Relaxed surfaces of LiScTe2 (P-3m1)

Miller indices refer to the conventional cell with roughly a = 4.1 Å, c = 6.9 Å. A slab's termination, or an adsorbate's site, needn't be the most stable one. Unless it was free, the lattice is the bulk crystal's, which may come from another functional.

A (01-12) slab (6 Li, 6 Sc and 12 Te atoms), relaxed in r2SCAN+rVV10:
24
Lattice="4.1247 0 0 0 9.9525 0 0 0 28.1199" pbc="T T F"
Te 2.062 2.006 7.441
Sc 0 0.041 8.031
Te 2.062 7.953 8.004
Li 2.062 5.109 8.075
Te 0 4.593 9.936
Li 0 7.52 10.155
Sc 2.062 2.533 10.297
Te 0 0.507 10.813
Te 2.062 7.182 12.406
Sc 0 5.164 12.83
Li 2.062 0.162 12.888
Te 2.062 3.107 13.176
Te 0 9.714 14.944
Li 0 2.707 15.232
Sc 2.062 7.657 15.29
Te 0 5.638 15.713
Te 2.062 2.361 17.307
Sc 0 0.335 17.823
Li 2.062 5.3 17.965
Te 2.062 8.228 18.184
Li 0 7.712 20.045
Sc 2.062 2.828 20.089
Te 0 4.868 20.116
Te 0 0.862 20.679

A (0001) slab (4 Li, 4 Sc and 8 Te atoms), relaxed in r2SCAN+rVV10:
16
Lattice="4.1247 0 0 0 7.1442 0 0 0 28.7582" pbc="T T F"
Li 0 0.002 7.929
Te 2.062 1.198 9.208
Te 0 4.769 9.193
Sc 2.062 3.619 10.853
Sc 0 7.1 10.979
Te 0 2.391 12.572
Te 2.062 5.944 12.657
Li 2.062 3.519 14.338
Li 0 0.053 14.42
Te 0 4.772 16.102
Te 2.062 1.181 16.186
Sc 2.062 3.616 17.779
Sc 0 7.097 17.905
Te 0 2.374 19.55
Te 2.062 5.947 19.565
Li 2.062 3.57 20.83

A (01-13) slab (14 Li, 14 Sc and 28 Te atoms), relaxed in r2SCAN+rVV10:
56
Lattice="8.2494 0 0 -2.0623 12.7613 0 0 0 28.4769" pbc="T T F"
Te 2.064 11.547 7.621
Li -0.002 1.499 7.68
Te 6.187 11.547 7.657
Sc 0.034 9.788 8.631
Sc 4.092 9.787 8.631
Te 2.063 7.77 9.046
Te 6.188 7.808 9.008
Te 2.045 1.982 9.513
Te 6.206 1.981 9.515
Li 2.072 5.075 9.659
Li 6.18 5.117 9.655
Sc 4.126 0.031 10.203
Sc -2.061 12.753 10.365
Li 4.132 7.845 11.224
Li -0.003 7.851 11.228
Te 0.017 10.881 11.224
Te 4.109 10.88 11.226
Te 0 4.921 11.525
Te 4.126 4.912 11.528
Sc 2.055 2.967 12.286
Sc 6.195 2.968 12.287
Te 4.126 1.068 13.005
Te 0 1.063 13.081
Li 2.077 10.903 13.289
Li 6.17 10.874 13.3
Te 2.063 7.928 13.47
Te 6.187 7.929 13.469
Sc 0 5.999 14.238
Sc 4.125 5.999 14.238
Te 2.063 4.069 15.008
Te 6.187 4.071 15.007
Li 2.079 1.124 15.177
Li 6.173 1.096 15.187
Te 0 10.935 15.396
Te 4.124 10.93 15.472
Sc 2.054 9.03 16.19
Sc 6.194 9.032 16.191
Te 4.123 7.087 16.949
Te 0 7.078 16.951
Li 0.003 4.148 17.249
Te -0.017 1.118 17.253
Te 4.14 1.119 17.251
Li 4.117 4.154 17.253
Sc -0.001 12.007 18.112
Sc 4.124 11.967 18.274
Li 2.07 6.882 18.822
Li 6.177 6.923 18.818
Te 2.044 10.017 18.962
Te 6.204 10.017 18.964
Te 6.187 4.228 19.431
Te 2.061 4.191 19.469
Sc -0.034 2.21 19.846
Sc 4.158 2.212 19.846
Te 2.062 0.452 20.82
Li 0.002 10.5 20.797
Te 6.186 0.452 20.856

A (01-11) slab (10 Li, 10 Sc and 20 Te atoms), relaxed in r2SCAN+rVV10:
40
Lattice="8.0638 0 0 2.1098 7.975 0 0 0 30.7751" pbc="T T F"
Li 5.305 7.11 8.109
Te 6.693 2.489 8.608
Te 7.823 6.468 8.582
Sc 9.023 3.956 9.227
Sc 8.002 0.071 9.283
Te 2.487 1.498 9.262
Te 3.483 5.458 9.26
Li 5.08 0.867 10.438
Li 6.079 4.706 10.404
Te 8.704 4.093 12.012
Te 7.633 0.119 12.053
Sc 2.142 1.56 12.221
Sc 3.19 5.564 12.202
Te 4.634 3.044 12.482
Te 5.698 7.023 12.465
Li 7.187 2.379 13.838
Li 8.236 6.341 13.83
Te 1.713 1.681 15.102
Te 2.765 5.668 15.098
Sc 4.22 3.153 15.396
Sc 5.274 7.135 15.379
Te 5.672 0.632 15.673
Te 6.729 4.62 15.677
Li 1.258 3.947 16.945
Li 2.307 7.909 16.937
Te 3.796 3.265 18.31
Te 4.86 7.244 18.293
Sc 5.242 0.753 18.554
Sc 6.304 4.724 18.573
Te 7.815 2.194 18.722
Te 8.854 6.195 18.763
Li 2.305 1.446 20.337
Li 3.415 5.582 20.371
Te 4.897 0.815 21.513
Sc 7.446 2.243 21.492
Te 6.012 4.831 21.515
Sc 8.535 6.333 21.548
Te 1.671 3.82 22.193
Te 2.801 7.8 22.167
Li 4.189 3.178 22.666
